Relaxed structures: F-43m GaSb(110) on P4/nmm LaCuOSe(100)

4 cells of GaSb(110) on 3 of LaCuOSe(100), with [1-10] along [001]; the film is strained by +1.2% and −0.8% in the plane and +0.2% along its normal. The learned potential PET-MAD placed the film on the substrate, for up to three pairs of terminations. DFT then relaxed up to 6 Å on each side of the interface, with the rest of the substrate held and the rest of the film rigid, and the same atoms of each slab alone.

The interface (27 Cu, 44 Ga, 27 La, 27 O, 44 Sb and 27 Se atoms), relaxed in r2SCAN+rVV10:
196
Lattice="0 8.7482 0 -12.1277 0 0 0 0 53.76" pbc="T T F"
Se -10.101 7.376 6.501
Se -6.059 7.376 6.501
Se -2.016 7.376 6.501
O -12.126 3.959 6.565
O -8.083 3.959 6.565
O -4.041 3.959 6.565
La -10.105 2.94 6.744
La -6.062 2.94 6.744
La -2.02 2.94 6.744
Cu -12.121 8.452 7.094
Cu -8.078 8.452 7.094
Cu -4.035 8.452 7.094
La -8.084 5.516 8.431
La -4.042 5.516 8.431
La 0.001 5.516 8.431
O -10.106 4.322 8.53
O -6.063 4.322 8.53
O -2.021 4.322 8.53
Se -12.123 1.455 8.738
Se -8.08 1.455 8.738
Se -4.037 1.455 8.738
Cu -10.1 8.581 8.688
Cu -6.057 8.581 8.688
Cu -2.015 8.581 8.688
O -8.084 4.395 10.58
O -4.042 4.395 10.58
O 0.001 4.395 10.58
La -10.106 3.161 10.659
La -6.063 3.161 10.659
La -2.021 3.161 10.659
Se -10.103 7.193 10.663
Se -6.061 7.193 10.663
Se -2.018 7.193 10.663
Cu -12.123 8.653 10.682
Cu -8.08 8.653 10.682
Cu -4.038 8.653 10.682
Cu -10.106 0 12.643
Cu -6.064 0 12.643
Cu -2.021 0 12.643
Se -8.085 1.47 12.643
Se -4.043 1.47 12.643
Se 0 1.47 12.643
O -10.106 4.374 12.643
O -6.064 4.374 12.643
O -2.021 4.374 12.643
La -8.085 5.61 12.643
La -4.043 5.61 12.643
La 0 5.61 12.643
Cu -8.085 0 14.665
Cu -4.043 0 14.665
Cu 0 0 14.665
La -10.106 3.139 14.665
La -6.064 3.139 14.665
La -2.021 3.139 14.665
O -8.085 4.374 14.665
O -4.043 4.374 14.665
O 0 4.374 14.665
Se -10.106 7.278 14.665
Se -6.064 7.278 14.665
Se -2.021 7.278 14.665
Cu -10.106 0 16.686
Cu -6.064 0 16.686
Cu -2.021 0 16.686
Se -8.085 1.47 16.686
Se -4.043 1.47 16.686
Se 0 1.47 16.686
O -10.106 4.374 16.686
O -6.064 4.374 16.686
O -2.021 4.374 16.686
La -8.085 5.61 16.686
La -4.043 5.61 16.686
La 0 5.61 16.686
Se -6.061 7.224 18.634
Cu -0.02 8.694 18.628
La -10.097 3.135 18.694
La -6.068 3.133 18.685
La -2.015 3.131 18.667
O -12.116 4.374 18.721
O -8.089 4.375 18.72
O -4.039 4.363 18.703
Se -2.032 7.233 18.696
Cu -8.063 8.722 18.699
Cu -4.061 8.713 18.69
Se -10.099 7.281 18.773
Cu -1.997 0.002 20.604
Se -4.043 1.539 20.619
Cu -6.103 8.64 20.606
Se -12.063 1.348 20.72
Se -8.068 1.482 20.7
O -10.107 4.344 20.744
O -6.063 4.327 20.735
O -2.001 4.34 20.7
La -4.039 5.525 20.811
La -12.121 5.569 20.795
La -8.072 5.56 20.821
Cu -10.017 8.644 20.868
Cu -4.019 8.474 22.119
Cu -7.989 8.517 22.436
La -1.997 3.021 22.576
O -12.124 4.082 22.581
Se -5.965 7.248 22.631
La -10.123 3.073 22.663
La -6.053 3.152 22.72
O -8.143 4.117 22.689
O -3.98 4.073 22.728
Se -2.032 7.349 22.757
Cu -12.027 8.683 22.779
Se -9.995 7.344 23.094
Sb -7.078 0.944 25.155
Sb -0.622 1.024 25.197
Sb -6.856 5.291 25.266
Sb -0.451 5.274 25.306
Ga -8.529 7.405 25.279
Ga -1.962 7.456 25.365
Ga -1.903 3.235 26.032
Ga -8.136 3.172 26.074
Sb -3.865 7.535 27.326
Ga -5.493 0.91 27.359
Sb -4.021 3.161 27.536
Ga -5.476 5.426 27.49
Sb -9.999 7.497 27.519
Ga -11.489 0.942 27.555
Sb -10.088 3.166 27.748
Ga -11.559 5.363 27.715
Sb -6.907 0.938 29.649
Ga -2.496 7.559 29.638
Sb -0.928 0.949 29.692
Ga -2.446 3.127 29.704
Sb -6.937 5.366 29.704
Ga -8.471 7.538 29.694
Ga -8.389 3.137 29.772
Sb -1.004 5.359 29.782
Ga -11.515 0.969 31.867
Ga -5.451 0.969 31.867
Sb -10.01 3.155 31.867
Sb -3.946 3.155 31.867
Ga -11.515 5.343 31.867
Ga -5.451 5.343 31.867
Sb -10.01 7.529 31.867
Sb -3.946 7.529 31.867
Sb -6.978 0.968 34.031
Sb -0.914 0.968 34.031
Ga -8.483 3.156 34.031
Ga -2.42 3.156 34.031
Sb -6.978 5.342 34.031
Sb -0.914 5.342 34.031
Ga -8.483 7.53 34.031
Ga -2.42 7.53 34.031
Ga -11.515 0.969 36.194
Ga -5.451 0.969 36.194
Sb -10.01 3.155 36.194
Sb -3.946 3.155 36.194
Ga -11.515 5.343 36.194
Ga -5.451 5.343 36.194
Sb -10.01 7.529 36.194
Sb -3.946 7.529 36.194
Sb -6.978 0.968 38.358
Sb -0.914 0.968 38.358
Ga -8.483 3.156 38.358
Ga -2.42 3.156 38.358
Sb -6.978 5.342 38.358
Sb -0.914 5.342 38.358
Ga -8.483 7.53 38.358
Ga -2.42 7.53 38.358
Ga -11.515 0.969 40.522
Ga -5.451 0.969 40.522
Sb -10.01 3.155 40.522
Sb -3.946 3.155 40.522
Ga -11.515 5.343 40.522
Ga -5.451 5.343 40.522
Sb -10.01 7.529 40.522
Sb -3.946 7.529 40.522
Sb -6.954 0.976 42.704
Sb -0.89 0.976 42.704
Ga -8.469 3.163 42.669
Ga -2.405 3.163 42.669
Sb -6.954 5.35 42.704
Sb -0.89 5.35 42.704
Ga -8.469 7.537 42.669
Ga -2.405 7.537 42.669
Sb -10.027 3.169 44.814
Sb -3.963 3.169 44.814
Sb -10.027 7.543 44.814
Sb -3.963 7.543 44.814
Ga -11.542 0.983 44.939
Ga -5.478 0.983 44.939
Ga -11.542 5.357 44.939
Ga -5.478 5.357 44.939
Ga -8.031 3.164 46.509
Ga -1.967 3.164 46.509
Ga -8.031 7.538 46.509
Ga -1.967 7.538 46.509
Sb -6.767 0.977 47.276
Sb -0.703 0.977 47.276
Sb -6.767 5.351 47.276
Sb -0.703 5.351 47.276

The strained slab of F-43m GaSb(110) alone (44 Ga and 44 Sb atoms), relaxed in r2SCAN+rVV10:
88
Lattice="0 8.7482 0 -12.1277 0 0 0 0 35.84" pbc="T T F"
Sb -6.742 0.961 6.836
Sb -0.678 0.962 6.836
Sb -6.742 5.336 6.836
Sb -0.678 5.336 6.836
Ga -8.01 3.149 7.599
Ga -1.947 3.149 7.6
Ga -8.011 7.523 7.599
Ga -1.947 7.523 7.599
Ga -11.527 0.963 9.183
Ga -5.464 0.963 9.183
Ga -11.528 5.337 9.183
Ga -5.464 5.337 9.183
Sb -3.942 3.15 9.294
Sb -10.006 3.15 9.294
Sb -10.006 7.524 9.294
Sb -3.942 7.524 9.294
Sb -6.938 0.96 11.408
Sb -0.874 0.96 11.408
Ga -8.451 3.148 11.45
Sb -6.938 5.335 11.408
Sb -0.875 5.334 11.408
Ga -8.451 7.521 11.45
Ga -2.387 3.147 11.45
Ga -2.387 7.522 11.45
Ga -11.495 0.957 13.593
Ga -5.431 0.957 13.593
Sb -9.989 3.143 13.593
Sb -3.926 3.143 13.593
Ga -11.495 5.331 13.593
Ga -5.431 5.331 13.593
Sb -9.989 7.517 13.593
Sb -3.926 7.517 13.593
Sb -6.957 0.956 15.757
Sb -0.894 0.956 15.757
Ga -8.463 3.144 15.757
Ga -2.399 3.144 15.757
Sb -6.957 5.33 15.757
Sb -0.894 5.33 15.757
Ga -8.463 7.518 15.757
Ga -2.399 7.518 15.757
Ga -11.495 0.957 17.921
Ga -5.431 0.957 17.921
Sb -9.989 3.143 17.921
Sb -3.926 3.143 17.921
Ga -11.495 5.331 17.921
Ga -5.431 5.331 17.921
Sb -9.989 7.517 17.921
Sb -3.926 7.517 17.921
Sb -6.957 0.956 20.084
Sb -0.894 0.956 20.084
Ga -8.463 3.144 20.084
Ga -2.399 3.144 20.084
Sb -6.957 5.33 20.084
Sb -0.894 5.33 20.084
Ga -8.463 7.518 20.084
Ga -2.399 7.518 20.084
Ga -11.495 0.957 22.248
Ga -5.431 0.957 22.248
Sb -9.989 3.143 22.248
Sb -3.926 3.143 22.248
Ga -11.495 5.331 22.248
Ga -5.431 5.331 22.248
Sb -9.989 7.517 22.248
Sb -3.926 7.517 22.248
Sb -6.934 0.963 24.43
Sb -0.87 0.963 24.43
Ga -8.448 3.151 24.396
Ga -2.385 3.151 24.396
Sb -6.934 5.337 24.43
Sb -0.87 5.337 24.43
Ga -8.448 7.525 24.396
Ga -2.385 7.525 24.396
Sb -10.006 3.156 26.54
Sb -3.942 3.156 26.54
Sb -10.006 7.53 26.54
Sb -3.942 7.53 26.54
Ga -11.522 0.971 26.666
Ga -5.458 0.971 26.666
Ga -11.522 5.345 26.666
Ga -5.458 5.345 26.666
Ga -8.011 3.152 28.235
Ga -1.947 3.152 28.235
Ga -8.011 7.526 28.235
Ga -1.947 7.526 28.235
Sb -6.747 0.965 29.002
Sb -0.683 0.965 29.002
Sb -6.747 5.339 29.002
Sb -0.683 5.339 29.002
